Relaxed structures from a DFT study of Sc in place of Ga paired with a vacancy of N at the 180° domain wall on (21-30) in wurtzite GaN

They can include metastable forms and reference structures, such as a clean host or a free molecule. Learned potentials proposed many of the starting structures, and made any amorphous part.

The defect with the wall at one place (Ga107N107Sc, charge +1), relaxed in r2SCAN+rVV10:
215
Lattice="10.3488 0 0 0 8.4054 0 -0.0001 2.9988 28.1843" pbc="T T T"
N 2.775 0.243 0.394
N 7.947 0.245 0.393
Ga 4.75 0.261 0.408
Ga 9.922 0.26 0.413
N 0.187 2.031 0.747
N 5.36 2.032 0.745
Ga 2.163 2.012 0.753
Ga 7.336 2.014 0.753
N 2.769 5.657 1.443
N 7.943 5.658 1.443
Ga 4.749 5.662 1.459
Ga 9.922 5.663 1.462
Ga 2.141 7.442 1.755
Ga 7.314 7.443 1.755
N 0.202 7.451 1.765
N 5.376 7.452 1.762
N 2.785 2.651 2.458
Ga 4.726 2.65 2.456
N 7.959 2.652 2.457
Ga 9.901 2.65 2.457
N 0.199 4.442 2.805
Ga 2.141 4.447 2.797
N 5.373 4.442 2.804
Ga 7.315 4.448 2.798
N 2.781 8.053 3.49
Ga 4.727 8.056 3.5
N 7.955 8.053 3.49
Ga 9.901 8.056 3.501
N 0.194 1.448 3.841
Ga 2.142 1.444 3.843
N 5.368 1.449 3.841
Ga 7.316 1.445 3.843
N 2.781 5.047 4.531
Ga 4.728 5.048 4.538
N 7.955 5.048 4.532
Ga 9.902 5.048 4.538
N 0.194 6.848 4.875
Ga 2.144 6.849 4.874
N 5.369 6.848 4.876
Ga 7.318 6.849 4.874
N 2.782 2.047 5.574
Ga 4.731 2.047 5.575
N 7.956 2.048 5.574
Ga 9.906 2.047 5.575
N 0.194 3.848 5.918
Ga 2.141 3.848 5.911
N 5.368 3.848 5.919
Ga 7.315 3.848 5.912
N 2.781 7.447 6.609
N 7.955 7.447 6.609
Ga 4.729 7.452 6.606
Ga 9.903 7.451 6.605
Ga 2.14 0.839 6.949
N 0.193 0.843 6.959
N 5.368 0.843 6.96
Ga 7.314 0.84 6.95
N 2.786 4.453 7.645
N 7.96 4.454 7.647
Ga 4.729 4.448 7.652
Ga 9.903 4.448 7.65
N 0.198 6.244 7.989
Ga 2.14 6.245 7.993
N 5.372 6.245 7.992
Ga 7.313 6.246 7.994
N 2.79 1.443 8.687
N 7.964 1.444 8.689
Ga 4.728 1.453 8.695
Ga 9.902 1.452 8.693
N 0.183 3.237 9.003
Ga 2.162 3.232 8.988
N 5.357 3.238 9.008
Ga 7.336 3.234 8.991
N 2.774 6.863 9.704
Ga 4.75 6.884 9.697
N 7.946 6.866 9.706
Ga 9.922 6.884 9.691
Ga 2.163 8.634 10.041
Ga 7.336 8.636 10.043
N 0.188 8.651 10.053
N 5.361 8.652 10.058
N 2.228 3.844 10.839
N 7.401 3.846 10.842
Ga 0.252 3.86 10.834
Ga 5.426 3.862 10.84
Ga 2.842 5.613 11.181
N 4.817 5.633 11.19
Ga 8.014 5.615 11.183
N 9.989 5.631 11.178
Ga 0.254 9.263 11.887
N 2.234 9.257 11.889
Ga 5.428 9.264 11.892
N 7.407 9.259 11.892
Ga 2.864 2.637 12.185
N 4.803 2.648 12.211
Ga 8.038 2.638 12.186
N 9.976 2.647 12.203
Ga 0.282 6.253 12.867
N 2.223 6.252 12.9
Ga 5.452 6.252 12.885
N 7.394 6.253 12.908
Ga 2.866 8.047 13.23
Ga 8.04 8.049 13.232
N 9.982 8.039 13.243
N 4.809 8.043 13.253
Ga 0.283 3.249 13.924
N 2.228 3.246 13.937
N 7.403 3.248 13.944
Ga 5.455 3.251 13.934
Ga 2.867 5.044 14.271
N 4.816 5.049 14.287
Ga 8.047 5.043 14.269
N 9.991 5.052 14.26
Ga 0.287 8.641 14.96
N 2.231 8.645 14.98
Ga 5.454 8.648 14.973
N 7.403 8.648 14.986
Ga 2.868 2.042 15.308
N 4.818 2.045 15.326
Ga 8.046 2.041 15.306
N 9.992 2.03 15.305
N 2.236 5.644 16.019
Ga 0.285 5.655 15.97
Ga 5.453 5.658 16
N 7.399 5.654 16.028
N 4.816 7.449 16.369
N 9.999 7.449 16.366
Ga 2.867 7.45 16.359
Ga 8.053 7.453 16.355
Ga 0.288 2.627 17.02
N 2.239 2.646 17.057
Ga 5.454 2.628 17.052
N 7.401 2.636 17.073
N 9.956 4.416 17.301
Ga 2.888 4.443 17.39
N 4.858 4.444 17.404
Ga 8.041 4.428 17.354
N 2.237 8.047 18.105
N 7.403 8.037 18.098
Ga 0.287 8.077 18.087
Ga 5.456 8.053 18.087
Ga 8.059 9.845 18.448
Ga 2.868 9.852 18.447
N 10.002 9.872 18.444
N 4.818 9.848 18.45
Sc 0.26 5.043 19.142
N 2.331 5.044 19.142
Ga 5.394 5.045 19.144
Ga 2.888 6.859 19.495
N 4.857 6.853 19.493
Ga 8.037 6.877 19.499
N 9.956 6.953 19.512
Ga 0.286 10.415 20.204
N 2.238 10.448 20.187
Ga 5.456 10.431 20.184
N 7.404 10.447 20.173
Ga 2.888 3.837 20.545
N 4.857 3.84 20.536
Ga 8.04 3.818 20.569
N 9.956 3.775 20.616
N 2.237 7.445 21.224
Ga 5.454 7.449 21.248
N 7.401 7.437 21.225
Ga 0.286 7.46 21.26
Ga 2.87 9.248 21.586
N 4.821 9.248 21.574
Ga 8.054 9.249 21.586
N 9.995 9.245 21.6
Ga 0.284 4.431 22.316
N 2.235 4.44 22.265
Ga 5.454 4.449 22.29
N 7.399 4.454 22.26
Ga 2.866 6.245 22.626
N 4.815 6.245 22.615
Ga 8.052 6.248 22.63
N 9.997 6.239 22.62
N 2.232 9.847 23.311
Ga 5.452 9.848 23.322
N 7.404 9.846 23.303
Ga 0.283 9.851 23.338
Ga 2.87 3.241 23.666
N 4.818 3.245 23.654
Ga 8.048 3.238 23.665
N 9.991 3.242 23.684
N 2.228 6.843 24.347
N 7.402 6.843 24.344
Ga 0.282 6.848 24.366
Ga 5.453 6.849 24.359
Ga 2.869 8.641 24.702
N 4.816 8.646 24.695
Ga 8.044 8.642 24.702
N 9.989 8.643 24.703
Ga 0.281 3.846 25.422
N 2.223 3.85 25.385
Ga 5.451 3.845 25.404
N 7.394 3.851 25.377
Ga 2.867 5.642 25.749
N 4.809 5.642 25.73
Ga 8.041 5.643 25.748
N 9.982 5.642 25.737
N 2.216 9.245 26.425
N 7.39 9.247 26.423
Ga 5.451 9.256 26.447
Ga 0.277 9.254 26.453
Ga 2.843 11.034 26.744
N 4.822 11.041 26.745
Ga 8.017 11.036 26.743
N 9.995 11.038 26.755
N 2.229 6.261 27.445
N 7.402 6.262 27.442
Ga 0.253 6.281 27.455
Ga 5.426 6.28 27.45
Ga 2.84 8.031 27.795
N 4.815 8.05 27.794
Ga 8.014 8.033 27.794
N 9.988 8.049 27.798

The defect with the wall at one place (Ga107N107Sc, charge +1), relaxed in r2SCAN+rVV10:
215
Lattice="10.3488 0 0 0 8.4054 0 -0.0001 2.9988 28.1843" pbc="T T T"
N 2.788 0.244 0.392
N 7.962 0.244 0.397
Ga 4.763 0.26 0.393
Ga 9.938 0.26 0.389
N 0.198 2.032 0.736
Ga 2.175 2.013 0.734
N 5.374 2.031 0.746
Ga 7.348 2.012 0.743
N 2.781 5.657 1.442
Ga 4.76 5.662 1.446
N 7.957 5.656 1.447
Ga 9.937 5.662 1.442
Ga 2.152 7.442 1.738
Ga 7.325 7.442 1.742
N 0.213 7.452 1.759
N 5.387 7.452 1.766
Ga 4.736 2.651 2.441
Ga 9.91 2.651 2.429
N 2.795 2.65 2.454
N 7.967 2.651 2.471
N 0.207 4.439 2.8
Ga 2.151 4.446 2.784
N 5.381 4.443 2.808
Ga 7.323 4.45 2.79
N 2.786 8.051 3.491
Ga 4.731 8.054 3.489
N 7.963 8.051 3.499
Ga 9.911 8.053 3.481
N 0.199 1.45 3.822
Ga 2.149 1.444 3.825
N 5.375 1.447 3.846
Ga 7.318 1.438 3.836
N 2.786 5.044 4.533
Ga 4.731 5.047 4.527
N 7.96 5.049 4.546
Ga 9.909 5.042 4.519
N 0.197 6.838 4.864
Ga 2.149 6.846 4.862
N 5.373 6.85 4.882
Ga 7.318 6.852 4.867
Ga 9.918 2.049 5.536
N 2.784 2.048 5.568
N 7.959 2.039 5.607
Ga 4.726 2.053 5.559
N 0.194 3.847 5.919
Ga 2.146 3.849 5.91
N 5.371 3.846 5.922
Ga 7.314 3.848 5.912
N 2.783 7.442 6.61
Ga 4.726 7.435 6.607
Ga 9.916 7.435 6.582
N 7.956 7.459 6.638
N 0.207 0.826 6.895
Ga 2.153 0.838 6.934
N 5.349 0.845 6.97
Ga 7.271 0.841 6.96
Ga 4.722 4.446 7.641
Ga 9.916 4.468 7.642
N 2.78 4.448 7.65
N 7.956 4.419 7.664
Ga 2.144 6.249 7.997
N 5.369 6.241 8.001
Ga 7.31 6.238 8.003
N 0.19 6.263 7.996
N 2.743 1.442 8.693
Ga 4.687 1.441 8.693
Sc 9.848 1.443 8.692
N 5.347 3.235 9.04
Ga 7.27 3.237 9.04
Ga 2.151 3.265 9.047
N 0.205 3.311 9.055
N 2.779 6.84 9.734
Ga 4.721 6.834 9.732
Ga 9.917 6.823 9.749
N 7.956 6.869 9.722
N 0.205 8.607 10.132
Ga 2.151 8.635 10.1
Ga 7.269 8.649 10.081
N 5.348 8.652 10.072
N 2.783 3.845 10.78
Ga 4.725 3.845 10.791
N 7.955 3.829 10.751
Ga 9.915 3.857 10.8
N 0.193 5.645 11.14
Ga 2.145 5.646 11.134
N 5.371 5.646 11.117
Ga 7.312 5.65 11.124
N 2.783 9.249 11.819
Ga 4.725 9.253 11.831
N 7.958 9.257 11.78
Ga 9.917 9.239 11.851
N 0.194 2.64 12.165
Ga 2.146 2.644 12.174
N 5.372 2.644 12.161
Ga 7.315 2.648 12.172
N 7.959 6.243 12.844
N 2.785 6.247 12.857
Ga 4.733 6.247 12.867
Ga 9.912 6.248 12.88
N 0.197 8.047 13.221
Ga 2.146 8.047 13.213
N 5.373 8.05 13.194
Ga 7.315 8.043 13.197
N 2.786 3.242 13.895
Ga 4.733 3.248 13.905
N 7.962 3.242 13.887
Ga 9.912 3.247 13.91
N 0.2 5.044 14.248
Ga 2.147 5.041 14.249
N 5.374 5.046 14.24
Ga 7.319 5.04 14.245
Ga 4.737 8.65 14.948
N 2.795 8.654 14.931
N 7.966 8.655 14.914
Ga 9.911 8.651 14.961
N 0.206 2.041 15.282
Ga 2.148 2.041 15.296
N 5.38 2.041 15.276
Ga 7.321 2.042 15.29
N 2.799 5.646 15.973
N 7.973 5.645 15.966
Ga 4.737 5.655 15.993
Ga 9.913 5.654 15.998
N 0.192 7.439 16.299
Ga 2.173 7.435 16.292
N 5.369 7.44 16.289
Ga 7.346 7.435 16.283
N 2.786 2.661 16.992
Ga 4.762 2.679 16.997
N 7.96 2.659 16.987
Ga 9.937 2.68 17
N 0.199 4.449 17.345
Ga 2.175 4.431 17.343
N 5.375 4.448 17.34
Ga 7.349 4.431 17.339
N 2.241 8.048 18.127
N 7.416 8.046 18.119
Ga 0.266 8.065 18.144
Ga 5.44 8.064 18.137
Ga 2.853 9.816 18.485
N 4.829 9.835 18.476
Ga 8.026 9.816 18.483
N 10.002 9.835 18.479
Ga 0.266 5.061 19.194
N 2.246 5.056 19.176
Ga 5.44 5.06 19.19
N 7.42 5.055 19.172
Ga 2.875 6.841 19.488
Ga 8.048 6.841 19.485
N 9.986 6.85 19.497
N 4.814 6.85 19.493
Ga 0.288 10.454 20.189
N 2.229 10.455 20.191
Ga 5.462 10.453 20.188
N 7.404 10.454 20.189
Ga 2.873 3.845 20.531
N 4.816 3.84 20.536
Ga 8.047 3.845 20.53
N 9.99 3.84 20.538
N 7.408 7.45 21.222
Ga 0.287 7.454 21.234
N 2.234 7.45 21.224
Ga 5.462 7.454 21.233
Ga 2.872 9.248 21.577
Ga 8.047 9.248 21.576
N 4.821 9.252 21.574
N 9.995 9.252 21.575
Ga 0.286 4.446 22.272
N 2.233 4.445 22.266
Ga 5.461 4.445 22.271
N 7.408 4.445 22.265
Ga 2.87 6.247 22.608
N 4.821 6.247 22.61
Ga 8.044 6.247 22.608
N 9.994 6.246 22.61
Ga 5.457 9.85 23.31
N 7.407 9.85 23.309
Ga 0.283 9.85 23.31
N 2.233 9.85 23.309
Ga 2.873 3.246 23.646
Ga 8.048 3.246 23.647
N 4.821 3.246 23.653
N 9.995 3.246 23.653
Ga 0.285 6.849 24.341
N 2.234 6.845 24.344
Ga 5.459 6.849 24.342
N 7.408 6.844 24.345
Ga 2.874 8.643 24.685
N 4.821 8.646 24.696
Ga 8.049 8.643 24.686
N 9.995 8.646 24.695
Ga 0.286 3.846 25.387
Ga 5.46 3.846 25.388
N 2.228 3.851 25.382
N 7.403 3.851 25.383
Ga 2.875 5.644 25.729
N 4.817 5.642 25.73
Ga 8.049 5.643 25.732
N 9.99 5.642 25.727
N 2.225 9.247 26.424
N 7.399 9.246 26.426
Ga 0.286 9.256 26.43
Ga 5.461 9.255 26.431
Ga 2.853 11.036 26.726
N 4.833 11.041 26.744
Ga 8.026 11.036 26.728
N 10.005 11.041 26.742
Ga 0.266 6.282 27.43
N 2.241 6.263 27.44
Ga 5.44 6.28 27.436
N 7.417 6.26 27.447
Ga 2.853 8.033 27.778
N 4.829 8.049 27.795
Ga 8.026 8.032 27.781
N 10.001 8.05 27.792

The defect with the wall at one place (Ga107N107Sc, charge +1), relaxed in r2SCAN+rVV10:
215
Lattice="10.3488 0 0 0 8.4054 0 -0.0001 2.9988 28.1843" pbc="T T T"
N 2.782 0.244 0.39
N 7.956 0.244 0.39
Ga 4.757 0.26 0.396
Ga 9.931 0.26 0.395
N 0.194 2.03 0.74
Ga 2.17 2.013 0.74
N 5.369 2.03 0.741
Ga 7.344 2.013 0.741
N 2.778 5.658 1.438
Ga 4.757 5.662 1.447
N 7.952 5.658 1.439
Ga 9.931 5.662 1.445
Ga 2.148 7.443 1.742
Ga 7.323 7.443 1.743
N 0.21 7.451 1.756
N 5.384 7.451 1.758
Ga 4.735 2.649 2.443
Ga 9.909 2.649 2.442
N 2.793 2.651 2.452
N 7.968 2.651 2.454
N 0.207 4.441 2.795
Ga 2.15 4.447 2.783
N 5.381 4.441 2.799
Ga 7.324 4.447 2.785
N 2.789 8.052 3.485
Ga 4.735 8.055 3.487
N 7.963 8.052 3.487
Ga 9.91 8.055 3.485
N 0.202 1.447 3.833
Ga 2.15 1.443 3.829
N 5.377 1.447 3.837
Ga 7.324 1.443 3.831
N 2.79 5.047 4.525
Ga 4.736 5.047 4.524
N 7.964 5.047 4.527
Ga 9.911 5.047 4.519
N 0.202 6.847 4.868
Ga 2.152 6.847 4.861
N 5.377 6.847 4.872
Ga 7.326 6.848 4.863
N 2.79 2.045 5.568
Ga 4.739 2.045 5.563
N 7.964 2.046 5.572
Ga 9.914 2.044 5.559
N 0.203 3.846 5.902
Ga 2.149 3.846 5.895
N 5.377 3.846 5.913
Ga 7.323 3.847 5.897
N 2.789 7.445 6.604
Ga 4.737 7.45 6.595
N 7.964 7.445 6.608
Ga 9.912 7.449 6.591
Ga 2.147 0.837 6.934
Ga 7.324 0.838 6.939
N 0.2 0.841 6.952
N 5.378 0.842 6.957
Ga 4.736 4.449 7.636
Ga 9.912 4.445 7.624
N 2.796 4.452 7.636
N 7.968 4.452 7.643
N 0.204 6.237 7.981
Ga 2.147 6.242 7.981
N 5.38 6.243 7.99
Ga 7.32 6.244 7.984
N 2.8 1.439 8.679
Ga 4.735 1.448 8.683
N 7.972 1.443 8.694
Ga 9.915 1.449 8.681
N 0.2 3.237 8.975
Ga 2.178 3.229 8.972
N 5.36 3.238 9.004
Ga 7.332 3.23 8.969
N 2.778 6.856 9.7
Ga 4.75 6.877 9.689
N 7.953 6.859 9.706
Ga 9.932 6.874 9.678
N 0.205 8.634 10.033
Ga 2.178 8.629 10.028
Ga 7.331 8.624 10.028
N 5.363 8.648 10.057
N 2.241 3.838 10.834
Ga 0.264 3.872 10.789
Ga 5.419 3.87 10.828
N 7.389 3.857 10.842
Ga 2.839 5.615 11.185
N 4.816 5.634 11.192
Ga 8.027 5.619 11.187
N 10 5.632 11.188
Ga 0.266 9.236 11.858
Ga 5.418 9.245 11.895
N 7.393 9.239 11.905
N 2.248 9.257 11.882
Ga 8.052 2.594 12.075
N 9.944 2.611 12.084
Ga 2.887 2.636 12.186
N 4.846 2.648 12.214
N 2.224 6.248 12.908
N 7.392 6.237 12.906
Ga 0.28 6.276 12.888
Ga 5.451 6.254 12.887
Ga 2.86 8.05 13.246
N 9.989 8.065 13.249
N 4.804 8.04 13.258
Ga 8.051 8.041 13.253
Sc 0.248 3.245 13.937
N 2.315 3.244 13.94
Ga 5.419 3.252 13.956
Ga 2.882 5.054 14.297
N 4.849 5.055 14.296
Ga 8.02 5.058 14.307
N 9.944 5.151 14.313
Ga 0.28 8.618 15.011
N 2.23 8.648 14.988
Ga 5.45 8.633 14.992
N 7.397 8.651 14.977
Ga 2.88 2.04 15.342
N 4.85 2.042 15.336
Ga 8.024 2.031 15.365
N 9.946 1.98 15.412
N 2.23 5.646 16.023
N 7.393 5.642 16.03
Ga 0.278 5.66 16.059
Ga 5.447 5.65 16.05
Ga 2.863 7.45 16.387
N 4.813 7.449 16.377
N 9.989 7.445 16.4
Ga 8.047 7.452 16.388
Ga 0.277 2.633 17.115
N 2.229 2.64 17.065
Ga 5.448 2.65 17.092
N 7.393 2.655 17.067
Ga 2.86 4.446 17.426
N 4.809 4.447 17.417
N 9.991 4.441 17.421
Ga 8.044 4.45 17.433
N 2.227 8.048 18.111
Ga 5.449 8.049 18.121
N 7.399 8.048 18.105
Ga 0.28 8.052 18.136
Ga 2.864 9.847 18.47
N 4.813 9.849 18.456
Ga 8.042 9.845 18.471
N 9.986 9.846 18.485
N 2.225 5.046 19.148
N 7.399 5.048 19.148
Ga 0.278 5.047 19.167
Ga 5.449 5.048 19.162
Ga 2.864 6.847 19.507
N 4.813 6.848 19.495
Ga 8.038 6.848 19.507
N 9.986 6.846 19.502
Ga 0.278 10.451 20.218
N 2.226 10.45 20.191
Ga 5.448 10.45 20.201
N 7.397 10.451 20.186
Ga 2.864 3.846 20.544
N 4.812 3.846 20.534
Ga 8.038 3.846 20.544
N 9.986 3.846 20.539
Ga 0.276 7.448 21.243
N 2.224 7.448 21.229
Ga 5.45 7.449 21.238
N 7.398 7.449 21.227
Ga 2.864 9.248 21.585
N 4.812 9.249 21.576
Ga 8.037 9.249 21.584
N 9.985 9.247 21.585
Ga 0.276 4.447 22.279
N 2.224 4.447 22.267
Ga 5.45 4.446 22.275
N 7.398 4.447 22.266
Ga 2.863 6.247 22.621
N 4.812 6.246 22.613
Ga 8.037 6.247 22.621
N 9.985 6.246 22.617
Ga 0.275 9.849 23.323
N 2.224 9.85 23.31
Ga 5.449 9.85 23.317
N 7.398 9.851 23.308
Ga 2.865 3.245 23.654
N 4.812 3.246 23.652
Ga 8.04 3.246 23.654
N 9.986 3.246 23.654
N 2.225 6.845 24.346
Ga 5.451 6.849 24.349
N 7.399 6.845 24.346
Ga 0.277 6.849 24.352
Ga 2.867 8.643 24.693
N 4.813 8.646 24.695
Ga 8.041 8.643 24.692
N 9.987 8.646 24.698
Ga 0.278 3.846 25.394
Ga 5.452 3.846 25.393
N 2.22 3.851 25.381
N 7.394 3.852 25.381
Ga 2.867 5.643 25.737
N 4.809 5.641 25.728
Ga 8.042 5.643 25.737
N 9.983 5.641 25.729
N 2.217 9.247 26.423
N 7.392 9.247 26.423
Ga 0.279 9.256 26.438
Ga 5.454 9.256 26.436
Ga 2.845 11.037 26.732
N 4.824 11.041 26.741
Ga 8.019 11.037 26.732
N 9.998 11.04 26.741
Ga 0.258 6.28 27.439
N 2.233 6.263 27.441
Ga 5.432 6.279 27.439
N 7.408 6.262 27.441
Ga 2.846 8.033 27.783
N 4.82 8.048 27.79
Ga 8.019 8.033 27.783
N 9.994 8.048 27.79

The defect with the wall at one place (Ga107N107Sc, charge +1), relaxed in r2SCAN+rVV10:
215
Lattice="10.3488 0 0 0 8.4054 0 -0.0001 2.9988 28.1843" pbc="T T T"
N 2.781 0.244 0.39
N 7.955 0.245 0.39
Ga 4.756 0.261 0.396
Ga 9.93 0.261 0.397
N 0.193 2.031 0.74
Ga 2.168 2.013 0.741
N 5.367 2.031 0.74
Ga 7.343 2.014 0.741
N 2.776 5.658 1.439
Ga 4.755 5.662 1.448
N 7.95 5.658 1.44
Ga 9.929 5.662 1.448
Ga 2.147 7.443 1.743
Ga 7.321 7.443 1.744
N 0.208 7.452 1.758
N 5.382 7.452 1.758
Ga 4.732 2.651 2.443
Ga 9.907 2.651 2.442
N 2.791 2.652 2.452
N 7.965 2.653 2.453
N 0.205 4.443 2.799
Ga 2.147 4.448 2.787
N 5.379 4.443 2.8
Ga 7.321 4.449 2.788
N 2.786 8.053 3.486
Ga 4.732 8.056 3.488
N 7.96 8.054 3.487
Ga 9.907 8.056 3.487
N 0.199 1.448 3.833
Ga 2.147 1.445 3.829
N 5.374 1.449 3.835
Ga 7.321 1.446 3.83
N 2.786 5.048 4.529
N 7.96 5.049 4.531
Ga 9.907 5.05 4.523
Ga 4.733 5.05 4.526
N 0.199 6.85 4.872
Ga 2.149 6.849 4.864
N 5.374 6.851 4.873
Ga 7.323 6.851 4.864
N 2.787 2.048 5.566
Ga 4.735 2.047 5.56
Ga 9.909 2.046 5.557
N 7.96 2.05 5.569
N 0.199 3.846 5.907
Ga 2.147 3.847 5.904
N 5.373 3.848 5.913
Ga 7.321 3.85 5.906
N 2.785 7.45 6.608
Ga 4.735 7.452 6.6
N 7.96 7.453 6.609
Ga 9.91 7.451 6.598
N 0.197 0.847 6.949
Ga 2.144 0.845 6.936
Ga 7.319 0.847 6.939
N 5.373 0.848 6.953
N 2.783 4.445 7.647
Ga 9.908 4.45 7.623
Ga 4.729 4.453 7.631
N 7.959 4.449 7.652
N 0.195 6.244 7.989
Ga 2.142 6.243 7.976
N 5.371 6.25 7.995
Ga 7.316 6.249 7.977
Ga 4.73 1.448 8.677
Ga 9.91 1.444 8.676
N 2.789 1.451 8.679
N 7.965 1.457 8.686
N 0.2 3.244 9.015
Ga 2.144 3.243 9.025
N 5.372 3.245 9.022
Ga 7.306 3.244 9.018
N 2.79 6.841 9.724
Ga 9.909 6.849 9.717
Ga 4.726 6.86 9.719
N 7.968 6.858 9.726
N 0.195 8.628 10.025
Ga 2.171 8.633 10.015
N 5.359 8.646 10.044
Ga 7.337 8.647 10.021
N 2.787 3.855 10.744
Ga 4.76 3.893 10.717
Ga 9.898 3.885 10.695
N 7.918 3.876 10.751
N 0.186 5.642 11.095
Ga 2.167 5.627 11.078
N 5.355 5.661 11.092
Ga 7.324 5.651 11.067
Ga 0.252 9.246 11.846
Ga 5.422 9.249 11.877
N 7.391 9.25 11.901
N 2.236 9.251 11.872
N 9.945 2.595 12.135
Ga 2.87 2.608 12.216
N 4.871 2.64 12.217
Ga 7.987 2.62 12.219
N 2.239 6.25 12.93
Ga 0.256 6.286 12.923
Ga 5.421 6.269 12.925
N 7.401 6.253 12.922
Ga 2.858 8.043 13.234
Ga 8.053 8.041 13.234
N 9.987 8.071 13.247
N 4.797 8.053 13.252
Sc 0.257 3.243 13.939
N 2.32 3.244 13.943
Ga 5.433 3.249 13.928
N 4.849 5.044 14.294
Ga 2.887 5.054 14.286
Ga 8.027 5.081 14.285
N 9.939 5.145 14.316
Ga 0.289 8.615 15.006
N 2.237 8.649 14.983
Ga 5.453 8.636 14.986
N 7.399 8.637 14.973
Ga 2.893 2.036 15.341
N 4.864 2.048 15.327
Ga 8.049 1.984 15.4
N 9.956 1.972 15.42
N 2.236 5.639 16.021
Ga 5.451 5.645 16.049
N 7.397 5.625 16.022
Ga 0.287 5.655 16.061
Ga 2.867 7.445 16.38
N 4.818 7.446 16.37
Ga 8.051 7.437 16.383
N 9.994 7.44 16.396
Ga 0.289 2.629 17.118
N 2.239 2.637 17.063
Ga 5.452 2.647 17.087
N 7.398 2.649 17.066
Ga 2.866 4.443 17.424
N 4.815 4.444 17.415
Ga 8.052 4.444 17.429
N 9.998 4.435 17.42
Ga 0.285 8.047 18.133
N 2.232 8.044 18.107
Ga 5.454 8.045 18.116
N 7.405 8.041 18.099
Ga 2.87 9.842 18.468
N 4.819 9.845 18.452
Ga 8.048 9.837 18.475
N 9.992 9.842 18.485
N 2.23 5.043 19.146
N 7.404 5.043 19.143
Ga 0.283 5.043 19.167
Ga 5.454 5.045 19.16
Ga 2.868 6.844 19.504
N 4.818 6.845 19.491
Ga 8.043 6.843 19.505
N 9.991 6.842 19.5
Ga 0.283 10.447 20.218
N 2.231 10.447 20.189
Ga 5.452 10.447 20.199
N 7.401 10.447 20.184
Ga 2.868 3.843 20.543
N 4.816 3.843 20.532
Ga 8.042 3.843 20.543
N 9.99 3.843 20.538
Ga 0.28 7.445 21.242
N 2.228 7.446 21.226
Ga 5.453 7.446 21.236
N 7.402 7.446 21.224
Ga 2.867 9.245 21.584
N 4.815 9.246 21.574
Ga 8.041 9.245 21.584
N 9.988 9.244 21.584
Ga 0.279 4.445 22.279
N 2.227 4.444 22.265
Ga 5.453 4.444 22.274
N 7.401 4.444 22.263
Ga 2.866 6.244 22.62
N 4.814 6.244 22.611
Ga 8.04 6.244 22.62
N 9.988 6.244 22.615
Ga 0.277 9.847 23.323
N 2.227 9.848 23.309
Ga 5.451 9.848 23.317
N 7.4 9.848 23.307
Ga 2.867 3.243 23.654
N 4.814 3.244 23.65
Ga 8.042 3.244 23.654
N 9.988 3.244 23.653
N 2.226 6.843 24.344
Ga 5.453 6.847 24.349
N 7.401 6.844 24.344
Ga 0.279 6.847 24.352
Ga 2.868 8.641 24.693
N 4.814 8.645 24.694
Ga 8.042 8.642 24.693
N 9.988 8.644 24.698
Ga 0.278 3.845 25.395
N 2.221 3.85 25.38
Ga 5.453 3.845 25.392
N 7.395 3.85 25.379
Ga 2.868 5.642 25.737
N 4.809 5.641 25.727
Ga 8.042 5.642 25.737
N 9.983 5.64 25.729
N 2.218 9.246 26.423
N 7.392 9.246 26.422
Ga 0.279 9.255 26.439
Ga 5.453 9.255 26.437
Ga 2.845 11.036 26.732
N 4.824 11.04 26.741
Ga 8.019 11.036 26.732
N 9.998 11.04 26.742
Ga 0.257 6.279 27.439
N 2.233 6.262 27.439
Ga 5.431 6.279 27.439
N 7.407 6.262 27.439
Ga 2.845 8.032 27.784
N 4.819 8.048 27.791
Ga 8.018 8.032 27.785
N 9.993 8.048 27.791
